Relaxed structures from a DFT study of these cases:
- MoO2Cl2 adsorbed on a full inhibitor layer of trimethoxy(propyl)silane (bound by Si(nPr)(OMe)3 + H* → SiC5H13O2* + CH4O; 2.5 per nm²) on amorphous HfO2 with 6.7 OH per nm²
- the reaction MoO2Cl2 → MoO2Cl* + Cl* at a full inhibitor layer of trimethoxy(propyl)silane (bound by Si(nPr)(OMe)3 + H* → SiC5H13O2* + CH4O; 2.5 per nm²) on amorphous HfO2 with 6.7 OH per nm²
- the reaction O-H* + MoO2Cl2 → O-MoO2Cl* + HCl at a full inhibitor layer of trimethoxy(propyl)silane (bound by Si(nPr)(OMe)3 + H* → SiC5H13O2* + CH4O; 2.5 per nm²) on amorphous HfO2 with 6.7 OH per nm²
- the reaction O-[C5H13O2Si]* + MoO2Cl2 → O-MoOCl2(O[C5H13O2Si])* at a full inhibitor layer of trimethoxy(propyl)silane (bound by Si(nPr)(OMe)3 + H* → SiC5H13O2* + CH4O; 2.5 per nm²) on amorphous HfO2 with 6.7 OH per nm²
- MoO2Cl2 adsorbed on a full inhibitor layer of trimethoxy(propyl)silane (bound by Si(nPr)(OMe)3 + H* → SiC5H13O2* + CH4O; 2.5 per nm²), less one molecule per cell, on amorphous HfO2 with 6.7 OH per nm²
- the reaction MoO2Cl2 → MoO2Cl* + Cl* at a full inhibitor layer of trimethoxy(propyl)silane (bound by Si(nPr)(OMe)3 + H* → SiC5H13O2* + CH4O; 2.5 per nm²), less one molecule per cell, on amorphous HfO2 with 6.7 OH per nm²
- the reaction O-H* + MoO2Cl2 → O-MoO2Cl* + HCl at a full inhibitor layer of trimethoxy(propyl)silane (bound by Si(nPr)(OMe)3 + H* → SiC5H13O2* + CH4O; 2.5 per nm²), less one molecule per cell, on amorphous HfO2 with 6.7 OH per nm²
- the reaction O-[C5H13O2Si]* + MoO2Cl2 → O-MoO2Cl* + [C5H13O2Si]Cl* at a full inhibitor layer of trimethoxy(propyl)silane (bound by Si(nPr)(OMe)3 + H* → SiC5H13O2* + CH4O; 2.5 per nm²), less one molecule per cell, on amorphous HfO2 with 6.7 OH per nm²

They can include metastable forms and reference structures, such as a clean host or a free molecule. Learned potentials proposed many of the starting structures, and made any amorphous part.

A slab (C10H38Hf28O67Si2), relaxed in r2SCAN+rVV10 with the first 49 atoms held:
145
Lattice="11.0452 0 0 -0.3012 10.8186 0 0 0 30" pbc="T T F"
H 3.936 6.808 6
O 4.147 7.473 6.655
H 0.503 1.544 7.021
H 2.618 3.776 7.005
O 1.034 0.885 7.479
O 1.971 3.436 7.627
H 6.892 8.544 7.691
O 1.544 9.102 7.87
O 9.528 8.735 8.066
Hf 3.057 7.979 8.209
H 4.377 10.627 8.22
O 2.018 6.307 8.3
O 4.565 9.685 8.312
O 6.901 8.257 8.61
Hf -0.088 9.996 8.559
O 10.165 4.413 8.75
Hf 2.333 1.742 8.914
O 4.261 1.958 8.916
Hf 1.026 4.792 8.981
H 6.879 6.044 8.958
O 9.872 0.572 9.287
O 6.962 5.309 9.578
O 7.571 2.533 9.751
Hf 8.725 8.243 9.782
O 1.72 0.124 9.932
Hf 5.617 9.168 10.042
O 1.548 3.061 10.13
Hf 8.717 4.309 10.109
O 3.958 7.954 10.117
Hf 5.618 2.347 10.356
O 9.403 6.454 10.389
O 10.53 9.066 10.431
O 5.564 0.263 10.567
Hf 8.797 1.012 10.78
O 7.66 9.826 10.836
O 0.983 5.385 10.872
O 5.046 4.194 10.951
O 6.887 7.56 10.973
O 9.74 2.813 11.216
Hf 6.206 5.764 11.69
O 1.466 8.172 11.661
Hf 0.733 10.249 11.7
Hf -0.152 6.857 11.828
Hf 0.517 3.438 11.92
O 7.726 4.499 11.956
O 4.279 2.079 12.061
O 6.846 1.814 12.203
Hf 3.387 7.977 12.179
O 5.192 9.052 12.168
O 9.963 0.163 12.263
O 0.982 1.477 12.342
O 4.172 6.116 12.328
O 10.296 5.028 12.591
O 2.813 10.179 12.561
Hf 5.16 0.308 12.651
Hf 4.001 4.008 12.725
Hf 7.385 8.688 12.748
O 9.413 8.099 12.767
O 2.083 3.826 13.183
O 6.785 6.86 13.475
O 6.679 10.451 13.496
Hf 7.462 3.125 13.634
O 5.73 4.207 13.601
O 0.461 9.912 13.723
O 0.388 6.859 13.895
Hf 10.797 1.071 13.997
O 8.858 1.729 14.24
O 3.024 8.11 14.235
O -0.072 3.155 14.264
O 4.411 0.297 14.545
Hf 10.206 5.144 14.573
Hf 10.161 8.598 14.725
Hf 2.274 10.105 14.718
O 8.27 4.684 14.805
H 5.712 4.966 14.808
O 7.975 8.776 14.825
O 3.18 5.155 15.003
Hf 7.924 0.131 15.133
O 1.576 1.22 15.097
O 6.581 1.869 15.16
Hf 1.869 3.335 15.211
Hf 7.393 6.728 15.434
Hf 1.918 6.804 15.35
O 9.646 10.529 15.4
O 3.868 2.83 15.499
O 9.457 6.855 15.588
O 5.782 5.43 15.718
O 0.731 5.065 15.833
O 0.968 8.587 15.843
Hf 4.993 1.315 16.224
O 6.273 7.941 16.633
O 3.089 10.431 16.656
O 6.275 10.624 16.673
Hf 4.207 4.717 16.774
H 6.165 9.637 16.799
H 5.55 7.518 17.112
O 2.949 6.501 17.152
O 2.353 3.688 17.332
H 9.213 4.235 17.383
O 5.308 3.034 17.522
H 0.017 10.339 17.521
H 9.868 5.878 17.626
H 1.693 4.31 17.661
O 7.807 5.727 17.664
H 3.207 7.206 17.766
C 9.108 5.169 17.942
H 5.965 3.185 18.215
Si 2.978 10.32 18.244
O 5.181 5.723 18.336
O 4.487 0.624 18.537
H 0.803 8.174 18.521
H 10.102 8.335 18.61
C 0.109 10.231 18.603
H 7.789 8.536 18.73
O 3.468 8.819 18.72
H 1.683 1.148 18.865
Si 6.67 5.7 18.9
H 9.213 4.948 19.005
C -0.003 8.757 18.973
H 10.311 10.776 19.042
C 1.719 0.07 19.07
H 6.129 8.75 19.174
O 6.973 4.228 19.625
C 7.107 8.482 19.582
C 4.805 1.234 19.779
H 4.396 2.246 19.809
H 5.89 1.277 19.878
C 7.073 7.048 20.123
H 3.813 7.316 20.052
C 3.5 8.361 20.07
H 0.029 8.614 20.058
H 7.553 10.508 20.219
H 1.52 10.795 20.16
H 2.514 8.438 20.535
H 4.399 0.655 20.614
H 8.055 6.808 20.558
C 7.523 9.499 20.636
H 4.227 8.93 20.658
C 6.606 3.981 20.971
H 6.364 6.988 20.96
H 8.519 9.272 21.028
H 5.528 4.11 21.126
H 6.873 2.953 21.219
H 6.83 9.502 21.483
H 7.139 4.648 21.656

A slab (C10H38Hf28O67Si2), relaxed in r2SCAN+rVV10 with the first 49 atoms held:
145
Lattice="11.0452 0 0 -0.3012 10.8186 0 0 0 30" pbc="T T F"
H 3.936 6.808 6
O 4.147 7.473 6.655
H 0.503 1.544 7.021
H 2.618 3.776 7.005
O 1.034 0.885 7.479
O 1.971 3.436 7.627
H 6.892 8.544 7.691
O 1.544 9.102 7.87
O 9.528 8.735 8.066
Hf 3.057 7.979 8.209
H 4.377 10.627 8.22
O 2.018 6.307 8.3
O 4.565 9.685 8.312
O 6.901 8.257 8.61
Hf -0.088 9.996 8.559
O 10.165 4.413 8.75
Hf 2.333 1.742 8.914
O 4.261 1.958 8.916
Hf 1.026 4.792 8.981
H 6.879 6.044 8.958
O 9.872 0.572 9.287
O 6.962 5.309 9.578
O 7.571 2.533 9.751
Hf 8.725 8.243 9.782
O 1.72 0.124 9.932
Hf 5.617 9.168 10.042
O 1.548 3.061 10.13
Hf 8.717 4.309 10.109
O 3.958 7.954 10.117
Hf 5.618 2.347 10.356
O 9.403 6.454 10.389
O 10.53 9.066 10.431
O 5.564 0.263 10.567
Hf 8.797 1.012 10.78
O 7.66 9.826 10.836
O 0.983 5.385 10.872
O 5.046 4.194 10.951
O 6.887 7.56 10.973
O 9.74 2.813 11.216
Hf 6.206 5.764 11.69
O 1.466 8.172 11.661
Hf 0.733 10.249 11.7
Hf -0.152 6.857 11.828
Hf 0.517 3.438 11.92
O 7.726 4.499 11.956
O 4.279 2.079 12.061
O 6.846 1.814 12.203
Hf 3.387 7.977 12.179
O 5.192 9.052 12.168
O 9.963 0.164 12.263
O 0.984 1.477 12.344
O 4.172 6.115 12.33
Hf 5.161 0.308 12.649
O 10.296 5.028 12.59
O 2.811 10.178 12.559
Hf 4.003 4.006 12.73
Hf 7.384 8.688 12.749
O 9.412 8.1 12.768
O 2.083 3.832 13.179
O 6.784 6.861 13.479
O 6.681 10.452 13.495
Hf 7.464 3.128 13.633
O 5.735 4.215 13.597
O 0.462 9.912 13.723
O 0.387 6.862 13.896
Hf 10.796 1.072 13.996
O 8.86 1.731 14.243
O 3.022 8.112 14.237
O -0.073 3.155 14.26
O 4.411 0.288 14.54
Hf 10.205 5.146 14.572
Hf 10.16 8.6 14.725
Hf 2.273 10.105 14.718
O 8.271 4.684 14.809
H 5.716 4.972 14.806
O 7.972 8.779 14.826
O 3.176 5.162 15
Hf 7.924 0.133 15.133
O 1.572 1.22 15.1
O 6.578 1.869 15.152
Hf 1.868 3.335 15.201
Hf 7.391 6.733 15.442
Hf 1.916 6.807 15.354
O 9.646 10.529 15.399
O 3.87 2.833 15.466
O 9.456 6.856 15.587
O 5.783 5.431 15.719
O 0.728 5.065 15.834
O 0.969 8.591 15.848
Hf 4.989 1.313 16.215
O 6.28 7.946 16.652
O 3.093 10.461 16.659
O 6.276 10.632 16.674
Hf 4.203 4.712 16.766
H 6.164 9.647 16.811
H 5.578 7.504 17.145
O 2.953 6.498 17.154
O 2.347 3.683 17.321
H 9.165 4.218 17.375
H 0.083 10.323 17.427
O 5.27 3.014 17.514
H 1.685 4.31 17.638
H 9.865 5.845 17.608
O 7.804 5.753 17.676
H 3.176 7.199 17.783
C 9.089 5.157 17.932
Si 2.923 10.397 18.246
H 5.881 3.139 18.255
O 5.187 5.687 18.332
H 10.231 1.458 18.382
C 0.068 10.471 18.508
O 4.51 0.598 18.57
H 1.701 1.355 18.608
H 8.965 10.806 18.556
O 3.243 8.868 18.771
C 10.189 0.481 18.874
Si 6.664 5.614 18.912
H 7.609 8.519 18.927
H -0.015 9.468 18.944
C 1.681 0.311 18.956
H 9.217 4.937 18.994
H 5.925 8.521 19.348
O 6.901 4.088 19.531
C 4.789 1.246 19.803
H 5.855 1.472 19.838
C 6.923 8.341 19.759
H 4.225 2.178 19.88
H 10.124 0.653 19.953
H 1.733 0.363 20.053
H 3.315 7.364 20.147
C 3.107 8.434 20.12
C 7.044 6.882 20.219
H 2.094 8.613 20.493
H 7.127 10.365 20.52
H 4.546 0.594 20.646
H 8.058 6.712 20.607
H 7.834 2.682 20.682
C 7.485 3.714 20.762
H 3.827 8.94 20.771
C 7.2 9.335 20.879
H 8.343 4.344 21.018
H 6.37 6.702 21.069
H 8.206 9.197 21.288
H 6.756 3.779 21.576
H 6.491 9.212 21.703

A slab (C10H38Hf28O67Si2), relaxed in r2SCAN+rVV10 with the first 49 atoms held:
145
Lattice="11.0452 0 0 -0.3012 10.8186 0 0 0 30" pbc="T T F"
H 3.936 6.808 6
O 4.147 7.473 6.655
H 0.503 1.544 7.021
H 2.618 3.776 7.005
O 1.034 0.885 7.479
O 1.971 3.436 7.627
H 6.892 8.544 7.691
O 1.544 9.102 7.87
O 9.528 8.735 8.066
Hf 3.057 7.979 8.209
H 4.377 10.627 8.22
O 2.018 6.307 8.3
O 4.565 9.685 8.312
O 6.901 8.257 8.61
Hf -0.088 9.996 8.559
O 10.165 4.413 8.75
Hf 2.333 1.742 8.914
O 4.261 1.958 8.916
Hf 1.026 4.792 8.981
H 6.879 6.044 8.958
O 9.872 0.572 9.287
O 6.962 5.309 9.578
O 7.571 2.533 9.751
Hf 8.725 8.243 9.782
O 1.72 0.124 9.932
Hf 5.617 9.168 10.042
O 1.548 3.061 10.13
Hf 8.717 4.309 10.109
O 3.958 7.954 10.117
Hf 5.618 2.347 10.356
O 9.403 6.454 10.389
O 10.53 9.066 10.431
O 5.564 0.263 10.567
Hf 8.797 1.012 10.78
O 7.66 9.826 10.836
O 0.983 5.385 10.872
O 5.046 4.194 10.951
O 6.887 7.56 10.973
O 9.74 2.813 11.216
Hf 6.206 5.764 11.69
O 1.466 8.172 11.661
Hf 0.733 10.249 11.7
Hf -0.152 6.857 11.828
Hf 0.517 3.438 11.92
O 7.726 4.499 11.956
O 4.279 2.079 12.061
O 6.846 1.814 12.203
Hf 3.387 7.977 12.179
O 5.192 9.052 12.168
O 9.964 0.165 12.262
O 0.986 1.477 12.343
O 4.173 6.116 12.33
Hf 5.164 0.308 12.649
O 10.294 5.031 12.588
O 2.812 10.176 12.559
Hf 4.005 4.005 12.729
Hf 7.385 8.686 12.75
O 9.412 8.1 12.77
O 2.085 3.835 13.179
O 6.785 6.862 13.479
O 6.683 10.451 13.495
Hf 7.464 3.128 13.633
O 5.737 4.216 13.597
O 0.462 9.913 13.724
O 0.386 6.861 13.897
Hf 10.796 1.072 13.995
O 8.858 1.729 14.244
O -0.075 3.157 14.248
O 3.02 8.114 14.239
O 4.41 0.287 14.539
Hf 10.204 5.146 14.57
Hf 10.16 8.599 14.727
Hf 2.276 10.096 14.716
O 8.271 4.684 14.807
H 5.717 4.971 14.807
O 7.972 8.777 14.829
O 3.178 5.17 15.004
Hf 7.924 0.132 15.134
O 1.567 1.228 15.102
O 6.576 1.868 15.148
Hf 1.866 3.33 15.198
Hf 7.393 6.731 15.441
Hf 1.914 6.803 15.357
O 9.645 10.529 15.398
O 3.87 2.836 15.46
O 9.456 6.855 15.59
O 5.784 5.431 15.72
O 0.727 5.059 15.831
O 0.969 8.591 15.847
Hf 4.987 1.317 16.21
O 6.289 7.939 16.661
O 3.088 10.469 16.657
O 6.272 10.633 16.674
Hf 4.201 4.717 16.766
H 6.162 9.65 16.815
H 5.582 7.5 17.15
O 2.945 6.498 17.158
O 2.353 3.675 17.32
H 9.174 4.198 17.385
H 0.086 10.343 17.4
O 5.274 3.016 17.512
H 1.691 4.294 17.65
H 9.863 5.831 17.609
O 7.803 5.721 17.679
H 3.153 7.201 17.792
C 9.094 5.137 17.938
H 5.903 3.144 18.237
Si 2.911 10.4 18.244
O 5.182 5.692 18.334
H 10.232 1.474 18.357
H 9.257 0.008 18.501
C 0.056 10.479 18.482
O 4.495 0.598 18.584
H 1.693 1.358 18.626
C 10.177 0.492 18.838
O 3.23 8.867 18.761
Si 6.662 5.618 18.911
H 7.68 8.503 18.915
H -0.035 9.472 18.907
C 1.666 0.308 18.954
H 9.217 4.922 19.001
H 5.993 8.57 19.319
O 6.94 4.101 19.543
C 6.979 8.355 19.742
C 4.75 1.259 19.815
H 4.315 2.26 19.802
H 10.096 0.655 19.917
H 5.828 1.337 19.946
H 1.708 0.34 20.051
C 3.216 8.473 20.128
C 7.04 6.896 20.21
H 3.418 7.401 20.168
H 7.249 10.372 20.503
H 8.038 6.693 20.623
H 2.245 8.673 20.589
H 4.337 0.695 20.654
H 3.999 8.989 20.693
C 7.031 3.782 20.917
C 7.285 9.341 20.862
H 7.386 2.754 21.009
H 6.342 6.748 21.047
H 8.284 9.168 21.273
H 6.057 3.863 21.413
H 7.739 4.435 21.435
H 6.57 9.24 21.684

A slab (C10Cl2H38Hf28MoO69Si2), relaxed in r2SCAN+rVV10 with the first 49 atoms held:
150
Lattice="11.0452 0 0 -0.3012 10.8186 0 0 0 30" pbc="T T F"
H 3.936 6.808 6
O 4.147 7.473 6.655
H 0.503 1.544 7.021
H 2.618 3.776 7.005
O 1.034 0.885 7.479
O 1.971 3.436 7.627
H 6.892 8.544 7.691
O 1.544 9.102 7.87
O 9.528 8.735 8.066
Hf 3.057 7.979 8.209
H 4.377 10.627 8.22
O 2.018 6.307 8.3
O 4.565 9.685 8.312
O 6.901 8.257 8.61
Hf -0.088 9.996 8.559
O 10.165 4.413 8.75
Hf 2.333 1.742 8.914
O 4.261 1.958 8.916
Hf 1.026 4.792 8.981
H 6.879 6.044 8.958
O 9.872 0.572 9.287
O 6.962 5.309 9.578
O 7.571 2.533 9.751
Hf 8.725 8.243 9.782
O 1.72 0.124 9.932
Hf 5.617 9.168 10.042
O 1.548 3.061 10.13
Hf 8.717 4.309 10.109
O 3.958 7.954 10.117
Hf 5.618 2.347 10.356
O 9.403 6.454 10.389
O 10.53 9.066 10.431
O 5.564 0.263 10.567
Hf 8.797 1.012 10.78
O 7.66 9.826 10.836
O 0.983 5.385 10.872
O 5.046 4.194 10.951
O 6.887 7.56 10.973
O 9.74 2.813 11.216
Hf 6.206 5.764 11.69
O 1.466 8.172 11.661
Hf 0.733 10.249 11.7
Hf -0.152 6.857 11.828
Hf 0.517 3.438 11.92
O 7.726 4.499 11.956
O 4.279 2.079 12.061
O 6.846 1.814 12.203
Hf 3.387 7.977 12.179
O 5.192 9.052 12.168
O 9.943 0.15 12.27
O 0.963 1.462 12.321
O 4.167 6.105 12.344
O 10.295 5.024 12.586
O 2.828 10.175 12.57
Hf 5.164 0.319 12.664
Hf 3.993 4.018 12.702
O 9.403 8.092 12.757
Hf 7.379 8.69 12.752
O 2.097 3.759 13.211
O 6.769 6.852 13.477
O 6.658 10.441 13.527
Hf 7.437 3.102 13.677
O 5.67 4.144 13.677
O 0.463 9.88 13.711
O 0.415 6.847 13.873
Hf 10.772 1.045 13.987
O 10.946 3.133 14.229
O 3.045 8.088 14.217
O 8.835 1.709 14.266
O 4.353 0.445 14.542
Hf 10.207 5.134 14.567
Hf 10.177 8.578 14.706
Hf 2.286 10.128 14.697
O 8.27 4.663 14.796
O 7.981 8.772 14.825
H 5.75 4.919 14.915
O 1.574 1.164 15.023
O 3.225 4.964 15.125
Hf 7.908 0.123 15.166
O 6.537 1.855 15.169
Hf 1.794 3.296 15.225
Hf 1.977 6.794 15.361
Hf 7.382 6.759 15.435
O 9.645 10.505 15.393
O 9.447 6.83 15.517
O 0.791 5.079 15.785
O 5.859 5.387 15.821
O 0.973 8.514 15.843
O 3.543 2.72 16.159
Hf 4.983 1.259 16.332
O 6.133 8.021 16.473
O 3.161 10.296 16.615
O 6.255 10.602 16.705
H 6.119 9.595 16.761
Hf 4.307 4.642 16.896
H 5.38 7.602 16.904
O 3.209 6.596 17.037
O 0.723 2.931 17.263
O 5.522 2.982 17.504
H -0.031 9.769 17.501
O 7.892 6.313 17.778
H 9.863 6.949 17.764
H 3.301 7.245 17.753
H 8.637 8.252 17.79
H 6.313 3.191 18.032
C 8.913 7.266 18.175
Si 2.898 10.258 18.198
H 10.07 0.955 18.306
H 1.465 1.004 18.351
O 4.356 0.627 18.503
H 9.238 3.672 18.471
O 2.872 4.221 18.464
O 5.339 5.59 18.501
C -0.008 10.045 18.554
Mo 1.162 3.907 18.653
O 0.329 5.38 18.67
H 8.872 10.297 18.674
C 1.573 0.026 18.835
O 3.348 8.806 18.818
C 10.089 0.033 18.894
Si 6.873 5.678 18.964
H 0.002 9.105 19.116
O 7.342 4.106 19.177
H 8.989 7.319 19.258
C 8.684 3.71 19.416
C 4.694 1.205 19.77
H 5.777 1.31 19.826
H 5.597 8.14 19.814
H 7.244 8.695 19.754
H 1.664 0.236 19.908
H 4.233 2.187 19.867
H 8.677 2.717 19.866
H 10.066 0.31 19.952
H 4.557 5.15 19.975
H 9.193 4.398 20.096
H 1.811 8.14 20.065
C 2.891 8.301 20.081
H 3.387 7.348 20.256
C 6.54 8.125 20.368
C 7.023 6.674 20.523
H 4.356 0.553 20.579
Cl 0.755 2.896 20.644
H 3.148 8.983 20.895
H 8.029 6.647 20.955
Cl 4.09 4.843 21.19
H 6.385 6.163 21.25
H 6.035 9.86 21.58
C 6.358 8.824 21.709
H 5.612 8.308 22.317
H 7.293 8.836 22.276

A slab (C10ClH37Hf28MoO69Si2), relaxed in r2SCAN+rVV10 with the first 49 atoms held:
148
Lattice="11.0452 0 0 -0.3012 10.8186 0 0 0 30" pbc="T T F"
H 3.936 6.808 6
O 4.147 7.473 6.655
H 0.503 1.544 7.021
H 2.618 3.776 7.005
O 1.034 0.885 7.479
O 1.971 3.436 7.627
H 6.892 8.544 7.691
O 1.544 9.102 7.87
O 9.528 8.735 8.066
Hf 3.057 7.979 8.209
H 4.377 10.627 8.22
O 2.018 6.307 8.3
O 4.565 9.685 8.312
O 6.901 8.257 8.61
Hf -0.088 9.996 8.559
O 10.165 4.413 8.75
Hf 2.333 1.742 8.914
O 4.261 1.958 8.916
Hf 1.026 4.792 8.981
H 6.879 6.044 8.958
O 9.872 0.572 9.287
O 6.962 5.309 9.578
O 7.571 2.533 9.751
Hf 8.725 8.243 9.782
O 1.72 0.124 9.932
Hf 5.617 9.168 10.042
O 1.548 3.061 10.13
Hf 8.717 4.309 10.109
O 3.958 7.954 10.117
Hf 5.618 2.347 10.356
O 9.403 6.454 10.389
O 10.53 9.066 10.431
O 5.564 0.263 10.567
Hf 8.797 1.012 10.78
O 7.66 9.826 10.836
O 0.983 5.385 10.872
O 5.046 4.194 10.951
O 6.887 7.56 10.973
O 9.74 2.813 11.216
Hf 6.206 5.764 11.69
O 1.466 8.172 11.661
Hf 0.733 10.249 11.7
Hf -0.152 6.857 11.828
Hf 0.517 3.438 11.92
O 7.726 4.499 11.956
O 4.279 2.079 12.061
O 6.846 1.814 12.203
Hf 3.387 7.977 12.179
O 5.192 9.052 12.168
O 9.945 0.15 12.269
O 0.964 1.463 12.323
O 4.166 6.106 12.342
O 10.296 5.022 12.587
O 2.828 10.175 12.572
Hf 5.163 0.319 12.664
Hf 3.987 4.018 12.696
O 9.405 8.092 12.758
Hf 7.379 8.69 12.751
O 2.093 3.76 13.213
O 6.772 6.856 13.479
O 6.655 10.441 13.528
Hf 7.439 3.105 13.673
O 5.671 4.143 13.656
O 0.464 9.883 13.712
O 0.413 6.846 13.874
Hf 10.775 1.047 13.989
O 10.946 3.133 14.243
O 3.046 8.086 14.22
O 8.836 1.708 14.262
O 4.353 0.449 14.544
Hf 10.207 5.134 14.569
Hf 10.178 8.58 14.708
Hf 2.286 10.129 14.7
O 8.272 4.663 14.8
O 7.979 8.774 14.822
H 5.739 4.937 14.873
O 1.576 1.167 15.029
O 3.22 4.968 15.122
Hf 7.91 0.124 15.163
O 6.538 1.859 15.163
Hf 1.801 3.303 15.234
Hf 1.971 6.788 15.358
Hf 7.391 6.762 15.442
O 9.646 10.507 15.397
O 9.453 6.836 15.527
O 0.781 5.076 15.794
O 5.848 5.402 15.776
O 0.975 8.519 15.841
O 3.549 2.732 16.173
Hf 4.986 1.276 16.327
O 6.206 8.016 16.554
O 3.161 10.309 16.62
O 6.264 10.616 16.711
H 6.145 9.612 16.797
Hf 4.326 4.672 16.901
O 3.145 6.559 17.062
H 5.572 7.555 17.118
O 0.837 2.95 17.322
O 5.542 2.999 17.5
H 0.027 9.721 17.539
H 3.33 7.243 17.723
O 7.948 6.273 17.805
H 9.949 6.802 17.796
H 8.8 8.162 17.923
H 6.328 3.202 18.035
C 9.021 7.139 18.24
Si 2.941 10.24 18.206
H 10.135 0.923 18.322
H 1.51 0.966 18.424
O 5.379 5.691 18.364
O 4.385 0.624 18.505
H 9.207 3.8 18.464
O 2.993 4.187 18.601
C 0.039 10.003 18.591
Mo 1.279 3.88 18.741
H 8.92 10.273 18.675
O 0.469 5.365 18.769
O 3.445 8.79 18.792
C 10.138 0.002 18.912
C 1.321 10.796 18.885
Si 6.851 5.698 18.951
O 7.309 4.129 19.24
H 0.036 9.066 19.159
H 9.116 7.116 19.325
C 8.671 3.762 19.419
H 5.728 8.309 19.711
C 4.793 1.163 19.763
H 5.883 1.192 19.794
H 8.706 2.745 19.81
H 7.426 8.677 19.814
H 4.405 2.176 19.868
H 1.932 7.888 19.906
H 1.719 0.164 19.962
H 10.1 0.28 19.969
C 2.985 8.165 19.995
H 9.177 4.425 20.128
H 3.578 7.26 20.134
C 6.609 8.186 20.348
C 6.921 6.693 20.52
H 4.429 0.532 20.578
Cl 0.821 2.852 20.724
H 3.122 8.819 20.859
H 7.859 6.56 21.07
H 6.148 6.235 21.153
H 6.181 9.957 21.542
C 6.384 8.892 21.679
H 5.539 8.454 22.217
H 7.263 8.802 22.324

A slab (C10H38Hf28O67Si2), relaxed in r2SCAN+rVV10 with the first 49 atoms held:
145
Lattice="11.0452 0 0 -0.3012 10.8186 0 0 0 30" pbc="T T F"
H 3.936 6.808 6
O 4.147 7.473 6.655
H 0.503 1.544 7.021
H 2.618 3.776 7.005
O 1.034 0.885 7.479
O 1.971 3.436 7.627
H 6.892 8.544 7.691
O 1.544 9.102 7.87
O 9.528 8.735 8.066
Hf 3.057 7.979 8.209
H 4.377 10.627 8.22
O 2.018 6.307 8.3
O 4.565 9.685 8.312
O 6.901 8.257 8.61
Hf -0.088 9.996 8.559
O 10.165 4.413 8.75
Hf 2.333 1.742 8.914
O 4.261 1.958 8.916
Hf 1.026 4.792 8.981
H 6.879 6.044 8.958
O 9.872 0.572 9.287
O 6.962 5.309 9.578
O 7.571 2.533 9.751
Hf 8.725 8.243 9.782
O 1.72 0.124 9.932
Hf 5.617 9.168 10.042
O 1.548 3.061 10.13
Hf 8.717 4.309 10.109
O 3.958 7.954 10.117
Hf 5.618 2.347 10.356
O 9.403 6.454 10.389
O 10.53 9.066 10.431
O 5.564 0.263 10.567
Hf 8.797 1.012 10.78
O 7.66 9.826 10.836
O 0.983 5.385 10.872
O 5.046 4.194 10.951
O 6.887 7.56 10.973
O 9.74 2.813 11.216
Hf 6.206 5.764 11.69
O 1.466 8.172 11.661
Hf 0.733 10.249 11.7
Hf -0.152 6.857 11.828
Hf 0.517 3.438 11.92
O 7.726 4.499 11.956
O 4.279 2.079 12.061
O 6.846 1.814 12.203
Hf 3.387 7.977 12.179
O 5.192 9.052 12.168
O 9.963 0.163 12.263
O 0.984 1.477 12.343
O 4.173 6.115 12.33
Hf 5.161 0.308 12.649
O 10.294 5.028 12.588
O 2.811 10.178 12.559
Hf 4.004 4.006 12.73
Hf 7.384 8.688 12.749
O 9.412 8.101 12.768
O 2.083 3.833 13.178
O 6.785 6.861 13.481
O 6.681 10.452 13.494
Hf 7.463 3.127 13.634
O 5.736 4.217 13.599
O 0.461 9.912 13.723
O 0.387 6.861 13.895
Hf 10.796 1.072 13.995
O 8.86 1.731 14.242
O 3.022 8.112 14.237
O -0.073 3.156 14.256
O 4.411 0.287 14.54
Hf 10.203 5.144 14.57
Hf 10.16 8.6 14.725
Hf 2.273 10.103 14.718
O 8.271 4.681 14.814
H 5.718 4.97 14.81
O 7.972 8.779 14.827
O 3.175 5.162 15.001
Hf 7.923 0.134 15.132
O 1.57 1.221 15.099
O 6.577 1.869 15.15
Hf 1.867 3.334 15.2
Hf 7.39 6.735 15.444
Hf 1.915 6.806 15.354
O 9.645 10.529 15.399
O 3.868 2.833 15.463
O 9.454 6.856 15.586
O 5.785 5.429 15.723
O 0.725 5.064 15.834
O 0.968 8.59 15.847
Hf 4.988 1.313 16.214
O 6.272 7.951 16.645
O 3.09 10.462 16.657
O 6.277 10.634 16.674
Hf 4.202 4.71 16.766
H 6.163 9.648 16.809
H 5.57 7.51 17.139
O 2.953 6.499 17.153
O 2.345 3.682 17.32
H 0.093 10.379 17.403
O 5.268 3.012 17.512
H 9.852 5.789 17.487
H 9.115 4.168 17.648
H 1.684 4.308 17.639
O 7.802 5.782 17.693
H 3.176 7.2 17.782
C 9.087 5.207 17.993
Si 2.925 10.397 18.245
H 5.875 3.146 18.255
O 5.18 5.679 18.338
H 10.243 1.483 18.409
H 9.272 0.012 18.537
C 0.073 10.491 18.488
O 4.516 0.595 18.561
H 1.717 1.362 18.641
O 3.246 8.868 18.771
C 10.195 0.493 18.873
Si 6.655 5.615 18.923
H 7.589 8.515 18.938
H -0.015 9.474 18.89
C 1.686 0.311 18.963
H 9.283 5.231 19.069
H 5.903 8.519 19.355
O 6.858 4.087 19.546
C 4.823 1.227 19.795
H 5.888 1.461 19.805
C 6.9 8.34 19.769
H 4.254 2.154 19.902
H 10.126 0.634 19.957
H 1.732 0.333 20.061
H 8.591 3.097 20.092
C 3.052 8.413 20.105
C 7.019 6.882 20.235
H 3.378 7.372 20.15
H 1.998 8.473 20.392
C 7.744 3.62 20.545
H 7.109 10.366 20.524
H 4.608 0.56 20.634
H 8.025 6.72 20.643
H 3.652 8.992 20.815
C 7.176 9.337 20.887
H 6.33 6.701 21.072
H 7.21 2.921 21.193
H 8.124 4.436 21.166
H 8.178 9.196 21.301
H 6.462 9.219 21.708
